Relaxed surfaces of AlFeW9 (P4/nmm)

Miller indices refer to the conventional cell with roughly a = 3.1 Å, c = 33.9 Å. A slab's termination, or an adsorbate's site, needn't be the most stable one. Unless it was free, the lattice is the bulk crystal's, which may come from another functional.

A (001) slab (4 Al, 4 Fe and 36 W atoms), relaxed in r2SCAN:
44
Lattice="3.1595 0 0 0 6.3104 0 0 0 47.1477" pbc="T T F"
Al 0.79 0.802 7.376
Al 0.79 3.957 7.376
Fe 2.37 2.379 8.619
Fe 2.37 5.535 8.619
W 0.79 0.8 10.1
W 0.79 3.955 10.1
W 2.37 2.377 11.671
W 2.37 5.532 11.671
W 0.79 0.798 13.244
W 0.79 3.953 13.244
W 2.37 2.374 14.843
W 2.37 5.529 14.843
W 0.79 0.795 16.42
W 0.79 3.95 16.42
W 2.37 2.371 18.022
W 2.37 5.526 18.022
W 0.79 0.792 19.599
W 0.79 3.947 19.599
W 2.37 2.368 21.195
W 2.37 5.523 21.195
W 0.79 0.789 22.775
W 0.79 3.944 22.775
W 2.37 2.365 24.373
W 2.37 5.52 24.373
W 0.79 0.786 25.953
W 0.79 3.941 25.953
W 2.37 2.361 27.549
W 2.37 5.517 27.549
W 0.79 0.782 29.126
W 0.79 3.938 29.126
W 2.37 2.358 30.728
W 2.37 5.514 30.728
W 0.79 0.779 32.304
W 0.79 3.935 32.304
W 2.37 2.356 33.903
W 2.37 5.511 33.903
W 0.79 0.777 35.477
W 0.79 3.932 35.477
W 2.37 2.354 37.047
W 2.37 5.509 37.047
Fe 0.79 0.774 38.529
Fe 0.79 3.929 38.529
Al 2.37 2.352 39.771
Al 2.37 5.507 39.771

A (001) slab with Al2 beyond the crystal's formula (10 Al, 8 Fe and 72 W atoms, net moment 0.3 μB), relaxed in r2SCAN:
90
Lattice="3.1595 0 0 0 12.6209 0 0 0 50.2606" pbc="T T F"
Al 2.37 2.361 7.419
Al 0.79 0.681 8.86
Al 0.79 4.041 8.86
Al 0.79 7.112 8.945
Al 0.79 10.23 8.944
Fe 2.37 2.361 10.221
Fe 2.37 5.56 10.22
Fe 2.37 8.671 10.191
Fe 2.37 11.783 10.22
W 0.79 0.768 11.627
W 0.79 3.954 11.627
W 0.79 7.11 11.679
W 0.79 10.233 11.678
W 2.37 2.361 13.208
W 2.37 5.512 13.229
W 2.37 8.671 13.248
W 2.37 11.831 13.228
W 0.79 0.787 14.791
W 0.79 3.935 14.791
W 0.79 7.091 14.812
W 0.79 10.252 14.812
W 2.37 2.362 16.394
W 2.37 5.513 16.401
W 2.37 8.672 16.409
W 2.37 11.831 16.401
W 0.79 0.786 17.974
W 0.79 3.938 17.974
W 0.79 7.093 17.982
W 0.79 10.252 17.982
W 2.37 2.362 19.576
W 2.37 5.516 19.579
W 2.37 8.673 19.582
W 2.37 11.829 19.579
W 0.79 0.786 21.155
W 0.79 3.94 21.155
W 0.79 7.095 21.158
W 0.79 10.251 21.158
W 2.37 2.363 22.751
W 2.37 5.518 22.752
W 2.37 8.673 22.753
W 2.37 11.829 22.752
W 0.79 0.786 24.331
W 0.79 3.941 24.331
W 0.79 7.096 24.332
W 0.79 10.252 24.332
W 2.37 2.364 25.928
W 2.37 5.519 25.929
W 2.37 8.674 25.929
W 2.37 11.829 25.928
W 0.79 0.787 27.507
W 0.79 3.942 27.508
W 0.79 7.097 27.509
W 0.79 10.252 27.508
W 2.37 2.365 29.103
W 2.37 5.52 29.105
W 2.37 8.674 29.105
W 2.37 11.83 29.103
W 0.79 0.787 30.679
W 0.79 3.944 30.682
W 0.79 7.098 30.684
W 0.79 10.252 30.682
W 2.37 2.367 32.279
W 2.37 5.522 32.286
W 2.37 8.674 32.286
W 2.37 11.83 32.279
W 0.79 0.788 33.852
W 0.79 3.947 33.86
W 0.79 7.099 33.867
W 0.79 10.25 33.86
W 2.37 2.369 35.449
W 2.37 11.829 35.449
W 2.37 5.525 35.47
W 2.37 8.673 35.47
W 0.79 0.789 37.013
W 0.79 3.948 37.032
W 0.79 10.251 37.032
W 0.79 7.099 37.053
W 2.37 2.35 38.582
W 2.37 5.506 38.634
W 2.37 8.692 38.634
W 2.37 11.848 38.582
Fe 0.79 3.901 40.041
Fe 0.79 7.099 40.039
Fe 0.79 10.298 40.041
Fe 0.79 0.789 40.069
Al 2.37 2.348 41.316
Al 2.37 11.851 41.316
Al 2.37 5.419 41.401
Al 2.37 8.779 41.4
Al 0.79 7.099 42.841

A (001) slab with Al4W8 beyond the crystal's formula (8 Al, 4 Fe and 44 W atoms), relaxed in r2SCAN:
56
Lattice="3.1595 0 0 0 6.3104 0 0 0 56.6625" pbc="T T F"
Al 0.79 0.783 7.619
Al 0.79 3.939 7.619
W 2.37 2.361 9.029
W 2.37 5.516 9.029
W 0.79 0.783 10.551
W 0.79 3.939 10.551
W 2.37 2.361 12.173
W 2.37 5.516 12.173
W 0.79 0.784 13.719
W 0.79 3.939 13.719
W 2.37 2.361 15.33
W 2.37 5.516 15.33
W 0.79 0.784 16.902
W 0.79 3.939 16.902
W 2.37 2.361 18.508
W 2.37 5.516 18.508
W 0.79 0.783 20.084
W 0.79 3.938 20.084
W 2.37 2.361 21.682
W 2.37 5.516 21.682
W 0.79 0.782 23.261
W 0.79 3.937 23.261
W 2.37 2.359 24.826
W 2.37 5.514 24.826
Fe 0.79 0.78 26.264
Fe 0.79 3.935 26.264
Al 2.37 2.361 27.552
Al 2.37 5.516 27.552
Al 0.79 0.791 29.11
Al 0.79 3.946 29.11
Fe 2.37 2.372 30.398
Fe 2.37 5.527 30.398
W 0.79 0.793 31.836
W 0.79 3.948 31.836
W 2.37 2.369 33.401
W 2.37 5.525 33.401
W 0.79 0.791 34.981
W 0.79 3.946 34.981
W 2.37 2.368 36.579
W 2.37 5.524 36.579
W 0.79 0.791 38.154
W 0.79 3.946 38.154
W 2.37 2.368 39.76
W 2.37 5.523 39.76
W 0.79 0.791 41.333
W 0.79 3.946 41.333
W 2.37 2.368 42.943
W 2.37 5.523 42.943
W 0.79 0.791 44.489
W 0.79 3.946 44.489
W 2.37 2.368 46.111
W 2.37 5.523 46.111
W 0.79 0.791 47.634
W 0.79 3.946 47.634
Al 2.37 2.368 49.043
Al 2.37 5.524 49.043

A (001) slab with Al4W24 beyond the crystal's formula (8 Al, 4 Fe and 60 W atoms), relaxed in r2SCAN:
72
Lattice="3.1595 0 0 0 6.3104 0 0 0 69.3769" pbc="T T F"
Al 0.79 0.785 7.625
Al 0.79 3.94 7.625
W 2.37 2.362 9.035
W 2.37 5.517 9.035
W 0.79 0.784 10.558
W 0.79 3.94 10.558
W 2.37 2.362 12.178
W 2.37 5.517 12.178
W 0.79 0.784 13.727
W 0.79 3.94 13.727
W 2.37 2.362 15.331
W 2.37 5.517 15.331
W 0.79 0.785 16.91
W 0.79 3.94 16.91
W 2.37 2.362 18.508
W 2.37 5.517 18.508
W 0.79 0.785 20.087
W 0.79 3.94 20.087
W 2.37 2.362 21.682
W 2.37 5.517 21.682
W 0.79 0.785 23.263
W 0.79 3.94 23.263
W 2.37 2.362 24.862
W 2.37 5.517 24.862
W 0.79 0.784 26.441
W 0.79 3.94 26.441
W 2.37 2.362 28.039
W 2.37 5.517 28.039
W 0.79 0.783 29.617
W 0.79 3.939 29.617
W 2.37 2.36 31.183
W 2.37 5.516 31.183
Fe 0.79 0.78 32.622
Fe 0.79 3.935 32.622
Al 2.37 2.361 33.91
Al 2.37 5.516 33.91
Al 0.79 0.791 35.467
Al 0.79 3.946 35.467
Fe 2.37 2.372 36.755
Fe 2.37 5.527 36.755
W 0.79 0.791 38.194
W 0.79 3.946 38.194
W 2.37 2.368 39.76
W 2.37 5.523 39.76
W 0.79 0.79 41.338
W 0.79 3.945 41.338
W 2.37 2.367 42.936
W 2.37 5.522 42.936
W 0.79 0.789 44.515
W 0.79 3.945 44.515
W 2.37 2.367 46.114
W 2.37 5.522 46.114
W 0.79 0.789 47.695
W 0.79 3.945 47.695
W 2.37 2.367 49.29
W 2.37 5.522 49.29
W 0.79 0.789 50.869
W 0.79 3.945 50.869
W 2.37 2.367 52.467
W 2.37 5.522 52.467
W 0.79 0.79 54.045
W 0.79 3.945 54.045
W 2.37 2.367 55.649
W 2.37 5.522 55.649
W 0.79 0.79 57.199
W 0.79 3.945 57.199
W 2.37 2.367 58.819
W 2.37 5.522 58.819
W 0.79 0.79 60.342
W 0.79 3.945 60.342
Al 2.37 2.367 61.752
Al 2.37 5.522 61.752

A (001) slab with Al4W28 beyond the crystal's formula (8 Al, 4 Fe and 64 W atoms), relaxed in r2SCAN:
76
Lattice="3.1595 0 0 0 6.3104 0 0 0 72.5319" pbc="T T F"
Al 2.37 2.362 7.616
Al 2.37 5.517 7.616
W 0.79 0.784 9.026
W 0.79 3.94 9.026
W 2.37 2.362 10.549
W 2.37 5.517 10.549
W 0.79 0.784 12.167
W 0.79 3.94 12.167
W 2.37 2.362 13.717
W 2.37 5.517 13.717
W 0.79 0.784 15.321
W 0.79 3.94 15.321
W 2.37 2.362 16.901
W 2.37 5.517 16.901
W 0.79 0.784 18.492
W 0.79 3.94 18.492
W 2.37 2.362 20.081
W 2.37 5.517 20.081
W 0.79 0.784 21.662
W 0.79 3.94 21.662
W 2.37 2.362 23.26
W 2.37 5.517 23.26
W 0.79 0.784 24.837
W 0.79 3.94 24.837
W 2.37 2.362 26.439
W 2.37 5.517 26.439
W 0.79 0.784 28.014
W 0.79 3.939 28.014
W 2.37 2.361 29.616
W 2.37 5.516 29.616
W 0.79 0.783 31.191
W 0.79 3.938 31.191
W 2.37 2.36 32.759
W 2.37 5.515 32.759
Fe 0.79 0.779 34.197
Fe 0.79 3.935 34.197
Al 2.37 2.361 35.486
Al 2.37 5.516 35.486
Al 0.79 0.791 37.046
Al 0.79 3.946 37.046
Fe 2.37 2.372 38.335
Fe 2.37 5.527 38.335
W 0.79 0.792 39.773
W 0.79 3.947 39.773
W 2.37 2.368 41.341
W 2.37 5.524 41.341
W 0.79 0.79 42.916
W 0.79 3.946 42.916
W 2.37 2.368 44.518
W 2.37 5.523 44.518
W 0.79 0.79 46.093
W 0.79 3.945 46.093
W 2.37 2.367 47.695
W 2.37 5.523 47.695
W 0.79 0.79 49.272
W 0.79 3.945 49.272
W 2.37 2.367 50.869
W 2.37 5.523 50.869
W 0.79 0.79 52.451
W 0.79 3.945 52.451
W 2.37 2.367 54.04
W 2.37 5.522 54.04
W 0.79 0.79 55.631
W 0.79 3.945 55.631
W 2.37 2.367 57.211
W 2.37 5.523 57.211
W 0.79 0.79 58.815
W 0.79 3.945 58.815
W 2.37 2.367 60.365
W 2.37 5.522 60.365
W 0.79 0.79 61.983
W 0.79 3.945 61.983
W 2.37 2.367 63.506
W 2.37 5.522 63.506
Al 0.79 0.79 64.916
Al 0.79 3.945 64.916

A (001) slab with Al6Fe2W2 beyond the crystal's formula (12 Al, 8 Fe and 56 W atoms), relaxed in r2SCAN:
76
Lattice="3.1595 0 0 0 6.3104 0 0 0 71.5563" pbc="T T F"
Al 0.79 0.778 7.619
Al 0.79 3.933 7.619
W 2.37 2.356 9.033
W 2.37 5.511 9.033
W 0.79 0.778 10.554
W 0.79 3.933 10.554
W 2.37 2.355 12.175
W 2.37 5.51 12.175
W 0.79 0.777 13.721
W 0.79 3.932 13.721
W 2.37 2.354 15.299
W 2.37 5.509 15.299
Fe 0.79 0.774 16.735
Fe 0.79 3.929 16.735
Al 2.37 2.355 18.025
Al 2.37 5.511 18.025
Al 0.79 0.786 19.582
Al 0.79 3.942 19.582
Fe 2.37 2.368 20.869
Fe 2.37 5.523 20.869
W 0.79 0.788 22.309
W 0.79 3.943 22.309
W 2.37 2.365 23.874
W 2.37 5.52 23.874
W 0.79 0.787 25.451
W 0.79 3.942 25.451
W 2.37 2.364 27.049
W 2.37 5.519 27.049
W 0.79 0.786 28.627
W 0.79 3.941 28.627
W 2.37 2.364 30.228
W 2.37 5.519 30.228
W 0.79 0.786 31.805
W 0.79 3.941 31.805
W 2.37 2.364 33.401
W 2.37 5.519 33.401
W 0.79 0.786 34.979
W 0.79 3.941 34.979
W 2.37 2.364 36.577
W 2.37 5.519 36.577
W 0.79 0.786 38.155
W 0.79 3.941 38.155
W 2.37 2.364 39.752
W 2.37 5.519 39.752
W 0.79 0.786 41.329
W 0.79 3.941 41.329
W 2.37 2.364 42.93
W 2.37 5.519 42.93
W 0.79 0.786 44.508
W 0.79 3.941 44.508
W 2.37 2.363 46.105
W 2.37 5.518 46.105
W 0.79 0.785 47.683
W 0.79 3.94 47.683
W 2.37 2.362 49.248
W 2.37 5.517 49.248
Fe 0.79 0.782 50.687
Fe 0.79 3.937 50.687
Al 2.37 2.363 51.974
Al 2.37 5.519 51.974
Al 0.79 0.794 53.531
Al 0.79 3.95 53.531
Fe 2.37 2.376 54.821
Fe 2.37 5.532 54.821
W 0.79 0.796 56.258
W 0.79 3.951 56.258
W 2.37 2.373 57.835
W 2.37 5.528 57.835
W 0.79 0.795 59.381
W 0.79 3.95 59.381
W 2.37 2.372 61.002
W 2.37 5.527 61.002
W 0.79 0.794 62.523
W 0.79 3.949 62.523
Al 2.37 2.372 63.937
Al 2.37 5.527 63.937
